Relaxed structures from a DFT study of N on O's site in amorphous In-Ga oxide (In:Ga = 1:2)

They can include metastable forms and reference structures, such as a clean host or a free molecule. Learned potentials proposed many of the starting structures, and made any amorphous part.

A periodic cell (Ga48In24NO107, charge -1), relaxed in r2SCAN:
180
Lattice="13.0972 0 0 0 13.0972 0 0 0 13.0972" pbc="T T T"
O 10.552 9.364 0.077
O 0.725 6.05 0.178
O 3.099 8.983 0.314
Ga 10.236 11.182 0.328
Ga 13.057 1.888 0.533
O 0.633 10.515 0.535
O 8.349 10.889 0.454
O 11.189 12.757 0.638
Ga 2.721 3.425 0.823
In 4.538 0.246 0.88
O 3.461 5.424 0.872
O 5.763 11.629 0.949
Ga 8.403 6.024 0.971
O 6.651 5.79 1.127
O 12.706 8.196 1.241
O 6.28 1.574 1.311
Ga 11.088 4.209 1.358
O 0.692 0.533 1.484
O 3.178 1.7 1.486
O 11.544 2.447 1.51
O 9.003 7.724 1.696
O 9.326 4.616 1.787
In 10.046 1.012 1.901
Ga 0.021 6.543 1.967
In 1.782 9.154 2.049
Ga 7.056 10.902 2.046
In 12.839 11.824 1.998
In 10.934 8.696 2.302
O 10.95 10.815 2.297
O 12.495 4.846 2.442
O 6.828 9.121 2.357
O 3.265 12.274 2.366
O 2.317 3.98 2.627
Ga 2.98 5.726 2.64
O 1.703 7.062 2.582
Ga 2.127 0.616 2.657
Ga 6.792 2.151 2.939
O 3.602 9.439 3.123
O 8.519 1.516 3.271
O 8.265 11.848 3.265
O 6.852 3.919 3.392
O 11.778 7.162 3.42
Ga 8.197 8.217 3.381
O 0.654 10.296 3.352
O 10.948 0.101 3.592
Ga 8.568 4.657 3.561
O 4.427 6.265 3.59
In 5.191 8.25 3.683
Ga 3.944 11.161 3.658
O 5.76 11.237 3.737
Ga 10.059 11.446 3.869
O 0.522 12.827 3.889
O 9.057 6.356 4.04
O 9.639 9.342 4.024
O 5.907 1.011 4.141
Ga 12.96 4.428 4.2
O 2.66 1.307 4.287
O 0.291 2.633 4.268
Ga 2.24 3.158 4.35
Ga 6.889 12.469 4.413
Ga 12.416 1.042 4.644
O 9.688 3.698 4.563
N 6.971 7.806 4.734
In 5.444 4.863 4.819
Ga 1.09 11.327 4.828
Ga 9.226 1.946 4.932
O 4.08 3.303 4.854
O 1.563 4.873 4.936
Ga 10.973 6.739 5.041
Ga 4.321 1.48 5.075
O 2.928 11.514 5.202
O 10.97 1.903 5.548
O 11.824 5.095 5.476
O 10.616 11.38 5.686
Ga 8.002 6.586 5.805
O 4.852 9.151 5.754
O 7.227 4.92 5.888
O 2.06 7.939 6.046
O 11.912 8.192 6.014
Ga 10.846 3.679 6.242
In 10.05 9.336 6.24
O 7.249 12.543 6.164
O 8.028 1.98 6.298
Ga 6.614 8.937 6.274
O 12.898 0.381 6.401
O 4.515 5.856 6.418
O 9.671 7.147 6.371
O 0.579 10.53 6.396
O 4.564 0.318 6.516
In 2.478 5.887 6.528
Ga 0.45 8.694 6.505
O 8.058 10.06 6.515
Ga 3.524 8.787 6.91
Ga 6.455 0.986 6.951
O 2.321 2.354 7.031
O 5.742 2.708 6.993
Ga 3.38 12.044 6.983
Ga 11.366 12.525 6.97
Ga 7.574 3.615 7.288
O 9.442 4.315 7.27
O 7.117 7.496 7.381
Ga 1.086 1.148 7.584
Ga 7.434 11.402 7.713
O 10.375 0.712 7.838
O 11.92 3.256 7.827
O 3.408 10.374 7.899
O 1.916 12.627 7.929
In 4.007 2.796 8.144
O 1.432 5.172 8.19
In 5.537 6.232 8.284
O 3.584 7.536 8.29
O 10.089 9.206 8.344
O 6.253 10.074 8.346
O 11.656 5.945 8.411
O 0.579 8.703 8.45
O 11.898 11.6 8.478
O 6.628 13.076 8.519
Ga 9.822 5.439 8.629
In 0.746 10.951 8.576
Ga 12.854 4.598 8.692
O 7.211 4.968 8.674
Ga 11.487 1.761 8.902
O 7.85 2.565 8.948
O 4.202 4.733 8.965
In 8.107 8.389 9.109
O 8.72 11.703 9.075
In 8.703 0.743 9.196
O 0.188 1.427 9.226
In 11.598 7.884 9.19
Ga 4.827 10.514 9.445
O 4.113 12.279 9.562
Ga 2.561 4.905 9.725
O 9.588 6.965 9.666
O 4.848 1.838 9.756
In 2.229 8.136 9.768
In 10.468 10.758 9.797
O 6.452 7.352 9.868
Ga 7.752 3.96 10.14
Ga 5.655 0.165 10.234
O 2.418 3.144 10.186
O 10.35 1.488 10.33
O 9.576 4.489 10.291
O 13.008 4.051 10.491
O 11.917 9.489 10.502
O 1.511 11.098 10.517
O 4.096 9.188 10.598
O 1.898 6.25 10.722
Ga 2.739 12.439 10.796
Ga 0.822 2.26 10.888
O 8.646 9.541 10.854
O 7.48 0.416 10.998
O 5.9 11.258 10.974
Ga 3.787 2.152 11.245
O 11.868 6.763 11.199
Ga 5.426 7.902 11.192
O 2.259 0.99 11.358
Ga 10.154 5.891 11.386
In 7.912 11.461 11.369
O 1.31 8.594 11.615
O 10.076 11.963 11.584
O 4.461 6.485 11.745
O 6.95 3.731 11.781
Ga 12.904 5.247 11.922
Ga 10.691 0.715 11.989
O 5.071 0.835 12.033
O 12.476 1.403 11.955
In 12.376 8.614 12.315
Ga 1.878 10.265 12.298
O 8.841 6.648 12.395
O 3.245 11.587 12.423
O 6.305 8.784 12.543
In 7.186 1.784 12.556
O 4.053 3.397 12.564
In 2.583 6.926 12.692
In 4.867 10.285 12.735
O 11.227 4.861 12.757
In 8.436 8.717 12.841
In 5.392 4.976 12.874
O 1.106 3.173 12.952
O 9.228 1.371 13.091

A periodic cell (Ga48In24NO107, charge -1), relaxed in HSE06:
180
Lattice="13.0972 0 0 0 13.0972 0 0 0 13.0972" pbc="T T T"
O 10.566 9.409 0.019
O 0.763 6.025 0.159
O 3.117 8.958 0.314
Ga 10.238 11.196 0.302
O 8.352 10.904 0.43
Ga 13.068 1.854 0.535
O 0.672 10.458 0.589
O 11.195 12.751 0.638
Ga 2.736 3.403 0.827
In 4.547 0.225 0.875
O 3.482 5.435 0.863
Ga 8.428 6.079 1.015
O 5.752 11.604 0.955
O 6.688 5.748 1.119
O 12.584 8.107 1.198
O 6.298 1.505 1.3
Ga 11.092 4.195 1.346
O 0.693 0.495 1.491
O 3.186 1.674 1.484
O 11.562 2.441 1.51
O 9.036 7.803 1.65
O 9.334 4.601 1.742
In 10.067 1.008 1.898
Ga 0.045 6.527 1.922
Ga 7.059 10.893 2.039
In 12.851 11.789 2.008
In 1.837 9.159 2.063
In 10.919 8.688 2.325
O 6.81 9.114 2.317
O 10.973 10.806 2.301
O 3.278 12.262 2.372
O 12.468 4.878 2.453
O 1.71 7.071 2.548
Ga 2.136 0.594 2.648
O 2.353 3.992 2.619
Ga 3.009 5.743 2.618
Ga 6.772 2.084 2.935
O 3.618 9.434 3.147
O 8.543 1.567 3.244
O 8.255 11.853 3.264
O 6.773 3.839 3.392
Ga 8.152 8.232 3.352
O 0.688 10.281 3.357
Ga 8.473 4.601 3.462
O 11.8 7.207 3.497
O 10.931 0.105 3.602
O 4.44 6.273 3.594
In 5.189 8.265 3.75
Ga 3.952 11.159 3.67
O 5.763 11.214 3.747
O 8.624 6.352 3.787
Ga 10.058 11.437 3.859
O 0.5 12.81 3.902
O 9.624 9.367 4.006
O 5.895 0.967 4.147
O 0.301 2.624 4.234
Ga 12.973 4.412 4.185
O 2.661 1.302 4.268
Ga 2.251 3.152 4.324
Ga 6.886 12.433 4.435
Ga 12.403 1.046 4.642
O 9.62 3.798 4.578
In 5.412 4.837 4.819
N 6.959 7.98 4.788
Ga 1.096 11.321 4.829
Ga 9.212 2.022 4.909
O 4.067 3.278 4.88
O 1.569 4.859 4.927
Ga 4.311 1.454 5.081
Ga 11.212 6.808 5.171
O 2.929 11.525 5.201
O 10.964 1.985 5.493
O 11.876 5.083 5.496
Ga 7.951 6.612 5.672
O 10.629 11.358 5.68
O 4.828 9.175 5.807
O 7.162 4.962 5.909
O 9.664 7.169 6.115
O 2.066 7.919 6.096
Ga 10.821 3.721 6.244
O 11.954 8.193 6.216
In 9.997 9.336 6.214
O 7.252 12.561 6.176
O 8.018 2.016 6.274
O 12.863 0.413 6.41
O 4.493 5.875 6.401
Ga 6.595 8.993 6.359
O 0.595 10.552 6.41
O 4.556 0.308 6.525
In 2.472 5.863 6.525
Ga 0.51 8.735 6.586
O 8.063 10.101 6.56
Ga 6.468 0.999 6.954
O 5.739 2.7 7.003
Ga 3.527 8.778 6.959
Ga 3.368 12.034 6.986
Ga 11.364 12.5 6.971
O 2.328 2.339 7.064
Ga 7.561 3.639 7.278
O 9.422 4.364 7.267
O 7.16 7.5 7.377
Ga 1.083 1.142 7.589
Ga 7.43 11.43 7.738
O 10.375 0.7 7.822
O 11.873 3.275 7.846
O 3.386 10.38 7.924
O 1.901 12.621 7.924
In 4.016 2.782 8.151
O 1.423 5.168 8.184
In 5.547 6.228 8.25
O 3.614 7.543 8.331
O 10.069 9.171 8.319
O 6.215 10.111 8.312
O 11.651 5.934 8.415
O 6.635 -0.001 8.527
O 0.636 8.751 8.503
O 11.892 11.582 8.483
In 0.745 10.973 8.62
Ga 12.854 4.588 8.695
O 7.172 4.941 8.695
Ga 9.835 5.383 8.684
Ga 11.485 1.75 8.882
O 7.883 2.566 8.928
O 4.182 4.732 8.911
In 8.126 8.341 9.11
O 8.722 11.72 9.091
In 8.713 0.748 9.207
O 0.185 1.451 9.22
In 11.582 7.873 9.163
Ga 4.818 10.526 9.449
O 4.105 12.283 9.591
Ga 2.566 4.907 9.711
O 9.597 6.937 9.666
O 4.845 1.844 9.769
O 6.437 7.366 9.833
In 2.256 8.147 9.793
In 10.45 10.732 9.783
Ga 7.729 3.931 10.142
Ga 5.652 0.171 10.243
O 2.425 3.164 10.224
O 10.362 1.479 10.318
O 9.553 4.476 10.33
O 13.025 4.062 10.494
O 11.892 9.456 10.471
O 4.108 9.195 10.612
O 1.497 11.12 10.559
O 1.941 6.265 10.712
O 8.645 9.547 10.82
Ga 2.747 12.437 10.837
Ga 0.83 2.264 10.896
O 7.48 0.42 11.005
O 5.914 11.261 10.964
O 11.863 6.751 11.192
Ga 5.441 7.898 11.182
Ga 3.792 2.157 11.26
O 2.264 0.996 11.357
Ga 10.153 5.879 11.417
In 7.92 11.465 11.352
O 1.302 8.593 11.627
O 10.082 11.969 11.562
O 6.937 3.689 11.777
O 4.496 6.482 11.758
Ga 12.904 5.259 11.912
Ga 10.696 0.713 11.98
O 5.057 0.819 12.033
O 12.481 1.4 11.955
In 12.358 8.601 12.289
Ga 1.887 10.244 12.319
O 8.858 6.663 12.412
O 3.255 11.558 12.44
O 6.334 8.793 12.508
In 7.207 1.77 12.567
O 4.078 3.389 12.592
In 2.611 6.917 12.684
In 4.891 10.273 12.723
O 11.247 4.857 12.755
In 8.468 8.738 12.81
In 5.411 4.973 12.884
O 1.122 3.136 12.976
O 9.247 1.365 13.093
